Relaxed structures from a DFT study of interstitial Cu at the Frank partial of interstitial type in Si (Fd-3m)

They can include metastable forms and reference structures, such as a clean host or a free molecule. Learned potentials proposed many of the starting structures, and made any amorphous part.

The defect in the dipole's cell (CuSi624, charge +1), relaxed in r2SCAN:
625
Lattice="20.0514 -20.3168 -0.0005 20.2121 20.3168 -0.0013 0 0 15.3992" pbc="T T T"
Si 25.357 -12.393 0.021
Si 18.647 -9.757 0.02
Si 14.114 -9.164 0.006
Si 20.895 -9.009 0.04
Si 14.131 -6.772 0.044
Si 25.556 6.793 0.046
Si 18.796 9.021 0.039
Si 25.576 9.184 0.005
Si 21.044 9.772 0.019
Si 14.337 12.402 0.021
Si 25.37 -10.049 0.059
Si 27.654 -9.522 0.103
Si 27.649 -7.139 0.12
Si 20.918 -6.658 0.079
Si 29.912 -6.558 0.127
Si 23.197 -5.97 0.1
Si 16.365 -5.899 0.068
Si 23.236 -3.594 0.141
Si 16.378 -3.519 0.119
Si 11.797 -2.813 0.121
Si 18.655 -2.737 0.13
Si 21.03 2.752 0.13
Si 27.891 2.833 0.121
Si 23.307 3.536 0.122
Si 16.449 3.604 0.14
Si 23.323 5.916 0.069
Si 16.493 5.98 0.1
Si 9.776 6.56 0.133
Si 18.771 6.67 0.079
Si 12.04 7.138 0.12
Si 12.039 9.519 0.104
Si 14.321 10.057 0.057
Si 29.931 -4.159 0.176
Si 25.52 -2.882 0.174
Si 18.705 -0.365 0.193
Si 20.979 0.38 0.194
Si 14.163 2.893 0.167
Si 9.757 4.163 0.177
Si 25.512 -0.46 0.283
Si 14.173 0.472 0.28
Si 11.913 -0.296 0.426
Si 27.771 0.312 0.43
Si 8.302 -1.339 1.474
Si 31.391 1.359 1.483
Si 6.015 -1.136 1.599
Si 33.678 1.152 1.602
Si 35.848 -1.946 1.742
Si 33.74 -1.109 1.666
Si 5.955 1.125 1.656
Si 3.846 1.956 1.74
Si 37.823 1.983 1.74
Si 22.094 18.349 1.735
Si 19.755 -19.146 1.754
Si 17.564 -15.992 1.84
Si 6.385 -4.768 1.842
Si 8.503 -3.635 1.841
Si 31.188 3.656 1.844
Si 33.307 4.787 1.844
Si 22.13 16.008 1.836
Si 19.949 19.16 1.755
Si 24.118 -16.061 1.871
Si 19.758 -15.201 1.857
Si 26.441 -13.252 1.945
Si 13.079 -13.204 1.871
Si 19.754 -12.87 1.9
Si 15.263 -12.229 1.89
Si 21.988 -12.143 1.921
Si 15.271 -9.872 1.927
Si 10.806 -9.573 1.893
Si 17.499 -9.017 1.948
Si 10.853 -7.194 1.889
Si 33.332 -4.733 1.904
Si 35.626 -4.245 1.87
Si 6.362 4.739 1.899
Si 28.834 7.216 1.891
Si 22.192 9.033 1.947
Si 28.884 9.595 1.893
Si 24.419 9.891 1.926
Si 17.706 12.154 1.92
Si 24.429 12.248 1.888
Si 19.939 12.884 1.898
Si 26.612 13.223 1.867
Si 13.25 13.258 1.944
Si 19.936 15.215 1.855
Si 28.738 -10.441 2.031
Si 22.008 -9.808 1.962
Si 24.283 -9.182 1.986
Si 30.999 -7.494 2.035
Si 24.303 -6.819 2.021
Si 17.515 -6.656 1.989
Si 26.583 -6.201 2.047
Si 12.975 -6.031 1.972
Si 19.777 -5.881 2.008
Si 12.964 -3.595 2.036
Si 19.807 -3.518 2.05
Si 26.723 3.613 2.037
Si 19.912 5.895 2.008
Si 26.715 6.051 1.972
Si 13.107 6.204 2.047
Si 22.173 6.672 1.989
Si 15.386 6.827 2.021
Si 8.693 7.496 2.042
Si 15.409 9.191 1.984
Si 17.683 9.819 1.961
Si 10.952 10.442 2.028
Si 26.618 -3.793 2.084
Si 28.894 -3.146 2.133
Si 22.094 -2.786 2.069
Si 15.224 -2.737 2.051
Si 22.12 -0.409 2.125
Si 17.567 0.423 2.126
Si 17.592 2.799 2.068
Si 24.463 2.752 2.051
Si 10.791 3.155 2.137
Si 19.878 3.531 2.05
Si 13.069 3.798 2.083
Si 15.302 -0.341 2.178
Si 24.385 0.356 2.18
Si 28.814 -0.706 2.425
Si 10.877 0.718 2.425
Si 8.827 -0.07 3.337
Si 30.863 0.083 3.339
Si 5.041 -1.927 3.546
Si 34.656 1.942 3.548
Si 32.534 -1.583 3.579
Si 2.887 -1.158 3.649
Si 36.81 1.172 3.649
Si 7.155 1.595 3.576
Si 20.766 -18.341 3.683
Si 36.847 -1.141 3.665
Si 2.85 1.155 3.666
Si 18.932 18.354 3.681
Si 20.833 -15.999 3.777
Si 23.049 -15.262 3.798
Si 16.467 -15.226 3.769
Si 16.43 -12.904 3.811
Si 23.078 -12.949 3.843
Si 18.643 -12.098 3.828
Si 11.952 -10.23 3.819
Si 9.705 -6.541 3.804
Si 5.182 -4.217 3.757
Si 9.726 -4.151 3.789
Si 32.245 -3.87 3.82
Si 7.445 3.88 3.82
Si 29.963 4.17 3.791
Si 34.511 4.232 3.758
Si 29.985 6.561 3.804
Si 32.12 7.723 3.798
Si 27.737 10.251 3.818
Si 21.05 12.112 3.827
Si 27.782 12.615 3.797
Si 23.262 12.921 3.809
Si 16.615 12.958 3.841
Si 23.225 15.242 3.767
Si 16.645 15.272 3.797
Si 18.861 16.012 3.775
Si 25.357 -12.393 3.871
Si 25.37 -10.05 3.908
Si 18.646 -9.758 3.869
Si 14.114 -9.164 3.855
Si 20.895 -9.01 3.89
Si 14.131 -6.772 3.894
Si 20.918 -6.659 3.929
Si 23.196 -5.971 3.949
Si 16.365 -5.899 3.918
Si 23.324 5.915 3.918
Si 16.492 5.981 3.95
Si 18.77 6.67 3.929
Si 25.557 6.791 3.893
Si 18.796 9.021 3.889
Si 25.576 9.183 3.854
Si 12.038 9.52 3.947
Si 21.044 9.772 3.869
Si 14.32 10.055 3.907
Si 14.337 12.398 3.868
Si 27.654 -9.522 3.951
Si 27.65 -7.14 3.966
Si 29.914 -6.56 3.973
Si 29.934 -4.163 4.015
Si 23.237 -3.595 3.989
Si 16.378 -3.519 3.968
Si 25.522 -2.884 4.017
Si 11.797 -2.813 3.971
Si 18.655 -2.738 3.979
Si 18.707 -0.366 4.043
Si 20.982 0.38 4.043
Si 21.032 2.752 3.979
Si 27.893 2.831 3.97
Si 14.163 2.893 4.017
Si 23.309 3.534 3.969
Si 16.448 3.605 3.99
Si 9.757 4.163 4.027
Si 9.775 6.56 3.981
Si 12.04 7.139 3.967
Si 25.514 -0.462 4.13
Si 14.173 0.472 4.13
Si 11.913 -0.296 4.276
Si 27.772 0.31 4.27
Si 8.303 -1.339 5.324
Si 31.392 1.359 5.321
Si 6.016 -1.136 5.45
Si 33.678 1.15 5.449
Si 33.74 -1.112 5.503
Si 5.956 1.125 5.507
Si 19.752 -19.146 5.601
Si 35.848 -1.946 5.59
Si 3.848 1.956 5.591
Si 37.817 1.982 5.582
Si 22.093 18.349 5.582
Si 19.948 19.16 5.598
Si 24.118 -16.061 5.721
Si 17.563 -15.993 5.688
Si 19.757 -15.202 5.706
Si 13.079 -13.203 5.718
Si 19.753 -12.871 5.749
Si 15.263 -12.229 5.739
Si 10.806 -9.574 5.743
Si 10.854 -7.195 5.739
Si 6.385 -4.768 5.692
Si 33.332 -4.735 5.743
Si 35.626 -4.246 5.718
Si 8.503 -3.635 5.691
Si 31.189 3.655 5.691
Si 6.362 4.738 5.749
Si 33.307 4.788 5.69
Si 28.836 7.214 5.739
Si 28.884 9.593 5.742
Si 24.429 12.247 5.738
Si 19.939 12.884 5.748
Si 26.612 13.224 5.718
Si 19.936 15.215 5.704
Si 22.131 16.008 5.686
Si 26.44 -13.253 5.795
Si 21.987 -12.144 5.77
Si 15.27 -9.872 5.777
Si 22.007 -9.809 5.811
Si 24.282 -9.184 5.835
Si 17.499 -9.017 5.798
Si 17.515 -6.656 5.839
Si 12.975 -6.032 5.822
Si 26.714 6.053 5.821
Si 22.173 6.671 5.838
Si 22.192 9.033 5.797
Si 15.409 9.19 5.835
Si 17.683 9.819 5.811
Si 24.419 9.89 5.775
Si 17.706 12.154 5.768
Si 13.252 13.256 5.791
Si 28.737 -10.443 5.879
Si 31.003 -7.507 5.874
Si 24.301 -6.821 5.87
Si 26.581 -6.205 5.893
Si 19.777 -5.881 5.857
Si 26.615 -3.798 5.93
Si 12.964 -3.595 5.886
Si 19.807 -3.518 5.899
Si 22.094 -2.786 5.916
Si 15.225 -2.737 5.9
Si 17.592 2.799 5.918
Si 24.463 2.753 5.901
Si 19.879 3.531 5.899
Si 26.721 3.616 5.881
Si 13.069 3.798 5.932
Si 19.912 5.895 5.857
Si 13.107 6.205 5.895
Si 15.386 6.827 5.871
Si 8.692 7.495 5.891
Si 10.954 10.433 5.874
Si 28.892 -3.158 5.969
Si 22.121 -0.409 5.976
Si 15.302 -0.341 6.027
Si 17.567 0.423 5.975
Si 24.387 0.356 6.027
Si 10.791 3.155 5.986
Si 28.814 -0.718 6.259
Si 10.878 0.718 6.275
Si 8.828 -0.07 7.187
Si 30.858 0.073 7.169
Si 5.038 -1.927 7.396
Si 32.525 -1.593 7.411
Si 7.156 1.595 7.427
Si 34.664 1.952 7.386
Si 20.762 -18.342 7.531
Si 2.883 -1.158 7.499
Si 36.857 -1.14 7.508
Si 2.848 1.155 7.515
Si 36.815 1.173 7.497
Si 18.94 18.354 7.528
Si 20.832 -16 7.626
Si 23.048 -15.263 7.648
Si 16.47 -15.223 7.618
Si 5.181 -4.216 7.607
Si 9.726 -4.151 7.639
Si 29.965 4.172 7.637
Si 34.512 4.239 7.604
Si 32.121 7.722 7.647
Si 27.783 12.614 7.647
Si 23.225 15.242 7.617
Si 16.644 15.272 7.646
Si 18.86 16.013 7.625
Si 16.43 -12.903 7.66
Si 23.076 -12.95 7.692
Si 25.355 -12.395 7.72
Si 18.643 -12.097 7.678
Si 11.953 -10.231 7.669
Si 18.646 -9.757 7.719
Si 14.114 -9.164 7.705
Si 20.895 -9.009 7.739
Si 14.131 -6.772 7.743
Si 9.705 -6.541 7.654
Si 32.244 -3.878 7.663
Si 7.445 3.88 7.67
Si 29.986 6.563 7.654
Si 25.557 6.791 7.742
Si 18.796 9.021 7.739
Si 25.577 9.183 7.703
Si 21.044 9.772 7.718
Si 27.737 10.25 7.668
Si 21.05 12.112 7.676
Si 14.338 12.4 7.716
Si 23.262 12.921 7.659
Si 16.616 12.958 7.69
Si 25.368 -10.052 7.757
Si 27.652 -9.526 7.801
Si 27.645 -7.144 7.813
Si 20.917 -6.659 7.779
Si 29.915 -6.588 7.809
Si 23.196 -5.971 7.798
Si 16.366 -5.899 7.768
Si 29.936 -4.199 7.834
Si 23.233 -3.595 7.838
Si 16.378 -3.519 7.818
Si 11.797 -2.813 7.821
Si 18.656 -2.737 7.828
Si 21.031 2.752 7.828
Si 27.893 2.842 7.816
Si 23.308 3.535 7.818
Si 16.448 3.604 7.84
Si 23.324 5.915 7.767
Si 16.492 5.98 7.799
Si 9.775 6.559 7.831
Si 18.771 6.67 7.779
Si 12.04 7.136 7.816
Si 12.04 9.516 7.795
Si 14.321 10.055 7.758
Si 25.517 -2.882 7.859
Si 18.706 -0.365 7.892
Si 20.981 0.38 7.892
Si 14.163 2.893 7.867
Si 9.757 4.163 7.877
Si 25.513 -0.461 7.982
Si 14.173 0.472 7.98
Si 11.913 -0.296 8.126
Si 27.773 0.319 8.09
Si 31.395 1.359 9.137
Si 8.302 -1.34 9.174
Si 6.015 -1.136 9.299
Si 33.767 -1.094 9.3
Si 33.683 1.165 9.287
Si 35.865 -1.946 9.435
Si 5.955 1.125 9.356
Si 3.846 1.956 9.44
Si 37.818 1.983 9.433
Si 22.091 18.349 9.434
Si 19.751 -19.146 9.452
Si 17.562 -15.992 9.538
Si 6.385 -4.768 9.541
Si 8.503 -3.636 9.541
Si 31.186 3.655 9.541
Si 33.308 4.784 9.54
Si 22.13 16.008 9.536
Si 19.945 19.16 9.451
Si 24.118 -16.061 9.57
Si 19.757 -15.202 9.556
Si 26.44 -13.253 9.644
Si 13.079 -13.206 9.569
Si 19.753 -12.871 9.599
Si 15.263 -12.231 9.589
Si 21.987 -12.145 9.62
Si 15.27 -9.873 9.627
Si 10.806 -9.574 9.593
Si 17.499 -9.018 9.648
Si 10.854 -7.195 9.589
Si 33.327 -4.728 9.591
Si 35.624 -4.244 9.568
Si 6.362 4.738 9.598
Si 28.837 7.214 9.589
Si 22.192 9.033 9.647
Si 28.884 9.593 9.592
Si 24.419 9.89 9.625
Si 17.705 12.154 9.618
Si 24.429 12.247 9.587
Si 19.939 12.884 9.598
Si 26.612 13.223 9.567
Si 13.257 13.26 9.643
Si 19.936 15.215 9.555
Si 28.737 -10.444 9.728
Si 22.006 -9.809 9.661
Si 24.282 -9.186 9.685
Si 31.012 -7.516 9.713
Si 24.297 -6.822 9.72
Si 17.515 -6.656 9.689
Si 26.579 -6.208 9.744
Si 12.975 -6.032 9.672
Si 19.777 -5.881 9.707
Si 12.964 -3.595 9.736
Si 19.807 -3.518 9.749
Si 19.879 3.531 9.749
Si 26.721 3.617 9.733
Si 19.912 5.895 9.707
Si 26.714 6.053 9.67
Si 13.107 6.205 9.746
Si 22.173 6.671 9.688
Si 15.386 6.827 9.721
Si 8.692 7.493 9.741
Si 15.409 9.19 9.685
Si 17.683 9.819 9.661
Si 10.956 10.425 9.724
Si 26.568 -3.797 9.793
Si 28.855 -3.25 9.776
Si 22.094 -2.785 9.767
Si 15.225 -2.737 9.75
Si 22.12 -0.408 9.824
Si 17.567 0.423 9.824
Si 17.592 2.799 9.768
Si 24.462 2.755 9.75
Si 10.791 3.155 9.836
Si 13.069 3.798 9.783
Si 15.302 -0.341 9.877
Si 24.385 0.359 9.878
Si 28.776 -0.628 10.131
Si 10.877 0.718 10.125
Si 8.827 -0.07 11.036
Cu 30.451 -2.093 11.055
Si 30.89 0.206 11.069
Si 5.038 -1.927 11.246
Si 34.656 1.942 11.244
Si 32.683 -1.542 11.281
Si 2.884 -1.158 11.349
Si 36.812 1.176 11.346
Si 7.155 1.595 11.276
Si 20.763 -18.341 11.381
Si 36.847 -1.137 11.365
Si 2.848 1.155 11.364
Si 18.932 18.355 11.38
Si 20.832 -15.999 11.476
Si 23.049 -15.263 11.498
Si 16.467 -15.227 11.469
Si 16.429 -12.905 11.51
Si 23.077 -12.949 11.542
Si 18.643 -12.098 11.528
Si 11.953 -10.231 11.519
Si 9.705 -6.541 11.504
Si 5.181 -4.216 11.457
Si 9.726 -4.151 11.489
Si 32.254 -3.872 11.522
Si 7.445 3.88 11.52
Si 29.964 4.169 11.493
Si 34.51 4.233 11.457
Si 29.986 6.561 11.504
Si 32.121 7.721 11.498
Si 27.737 10.25 11.518
Si 21.05 12.112 11.526
Si 27.783 12.614 11.496
Si 23.262 12.921 11.508
Si 16.616 12.959 11.541
Si 23.225 15.242 11.467
Si 16.642 15.273 11.496
Si 18.859 16.013 11.475
Si 25.356 -12.395 11.57
Si 25.368 -10.052 11.608
Si 18.646 -9.758 11.569
Si 14.114 -9.164 11.555
Si 20.895 -9.009 11.59
Si 14.131 -6.772 11.593
Si 20.917 -6.658 11.629
Si 23.197 -5.97 11.65
Si 16.366 -5.899 11.618
Si 23.323 5.915 11.617
Si 16.492 5.98 11.649
Si 18.771 6.67 11.629
Si 25.557 6.791 11.593
Si 18.796 9.021 11.589
Si 25.577 9.183 11.553
Si 21.044 9.772 11.568
Si 14.321 10.055 11.608
Si 14.338 12.4 11.569
Si 27.654 -9.529 11.652
Si 27.642 -7.145 11.667
Si 29.926 -6.644 11.668
Si 29.889 -4.266 11.75
Si 23.23 -3.593 11.691
Si 16.378 -3.519 11.668
Si 25.512 -2.871 11.732
Si 11.797 -2.813 11.67
Si 18.656 -2.737 11.678
Si 18.706 -0.365 11.742
Si 20.981 0.38 11.742
Si 21.031 2.752 11.678
Si 14.163 2.893 11.717
Si 27.882 2.853 11.677
Si 23.308 3.535 11.669
Si 16.448 3.604 11.69
Si 9.757 4.163 11.727
Si 9.775 6.56 11.681
Si 12.04 7.137 11.668
Si 12.039 9.518 11.65
Si 25.507 -0.449 11.836
Si 14.173 0.472 11.829
Si 11.913 -0.296 11.975
Si 27.758 0.346 11.996
Si 8.302 -1.34 13.023
Si 6.014 -1.136 13.149
Si 31.426 1.385 13.082
Si 5.955 1.125 13.206
Si 33.707 1.16 13.165
Si 19.75 -19.145 13.3
Si 35.87 -1.947 13.299
Si 33.767 -1.101 13.271
Si 3.846 1.956 13.29
Si 37.816 1.983 13.284
Si 22.091 18.35 13.282
Si 19.944 19.16 13.301
Si 24.118 -16.061 13.42
Si 17.562 -15.992 13.388
Si 19.757 -15.202 13.406
Si 13.082 -13.2 13.42
Si 19.753 -12.871 13.449
Si 15.265 -12.227 13.44
Si 10.806 -9.574 13.443
Si 10.854 -7.195 13.439
Si 6.385 -4.768 13.391
Si 35.625 -4.244 13.419
Si 8.503 -3.635 13.39
Si 31.19 3.679 13.401
Si 6.362 4.739 13.448
Si 33.314 4.793 13.394
Si 28.836 7.214 13.439
Si 28.884 9.594 13.441
Si 24.429 12.247 13.437
Si 19.939 12.884 13.447
Si 26.612 13.223 13.417
Si 19.935 15.215 13.404
Si 22.13 16.008 13.385
Si 26.441 -13.253 13.495
Si 21.988 -12.144 13.47
Si 15.271 -9.871 13.477
Si 22.007 -9.808 13.511
Si 24.283 -9.183 13.536
Si 17.5 -9.017 13.497
Si 17.515 -6.656 13.539
Si 12.975 -6.032 13.521
Si 33.326 -4.723 13.464
Si 26.712 6.057 13.524
Si 22.173 6.671 13.539
Si 22.192 9.033 13.497
Si 15.409 9.19 13.535
Si 17.683 9.819 13.51
Si 24.419 9.89 13.475
Si 17.705 12.154 13.469
Si 13.254 13.263 13.492
Si 28.738 -10.443 13.582
Si 31.009 -7.51 13.602
Si 24.302 -6.819 13.57
Si 26.583 -6.203 13.599
Si 19.777 -5.881 13.558
Si 26.605 -3.794 13.636
Si 12.964 -3.595 13.585
Si 19.806 -3.517 13.6
Si 22.092 -2.785 13.62
Si 15.225 -2.737 13.6
Si 17.592 2.799 13.617
Si 24.459 2.755 13.603
Si 19.879 3.531 13.599
Si 26.715 3.623 13.593
Si 13.069 3.798 13.632
Si 19.912 5.894 13.557
Si 13.107 6.205 13.597
Si 15.386 6.827 13.571
Si 8.693 7.494 13.592
Si 10.956 10.43 13.581
Si 28.882 -3.149 13.692
Si 22.117 -0.408 13.676
Si 15.302 -0.341 13.727
Si 17.567 0.423 13.674
Si 24.38 0.359 13.734
Si 10.791 3.155 13.686
Si 28.81 -0.695 13.973
Si 10.877 0.718 13.975
Si 8.828 -0.07 14.886
Si 30.856 0.083 14.902
Si 5.037 -1.927 15.095
Si 7.155 1.595 15.126
Si 34.674 1.952 15.112
Si 20.761 -18.341 15.231
Si 32.521 -1.586 15.15
Si 2.883 -1.158 15.198
Si 36.859 -1.14 15.224
Si 2.847 1.155 15.214
Si 36.823 1.173 15.204
Si 18.941 18.354 15.234
Si 20.832 -15.999 15.326
Si 23.049 -15.262 15.348
Si 16.471 -15.223 15.32
Si 5.181 -4.216 15.307
Si 9.726 -4.151 15.338
Si 29.96 4.176 15.347
Si 34.514 4.24 15.311
Si 32.121 7.722 15.348
Si 27.783 12.614 15.346
Si 23.225 15.242 15.316
Si 16.643 15.272 15.348
Si 18.86 16.012 15.325
Si 16.431 -12.902 15.361
Si 23.077 -12.949 15.392
Si 18.644 -12.097 15.378
Si 11.953 -10.23 15.369
Si 9.705 -6.541 15.354
Si 32.242 -3.872 15.381
Si 7.445 3.88 15.37
Si 29.983 6.565 15.356
Si 27.737 10.25 15.367
Si 21.05 12.112 15.376
Si 23.262 12.921 15.358
Si 16.616 12.958 15.391
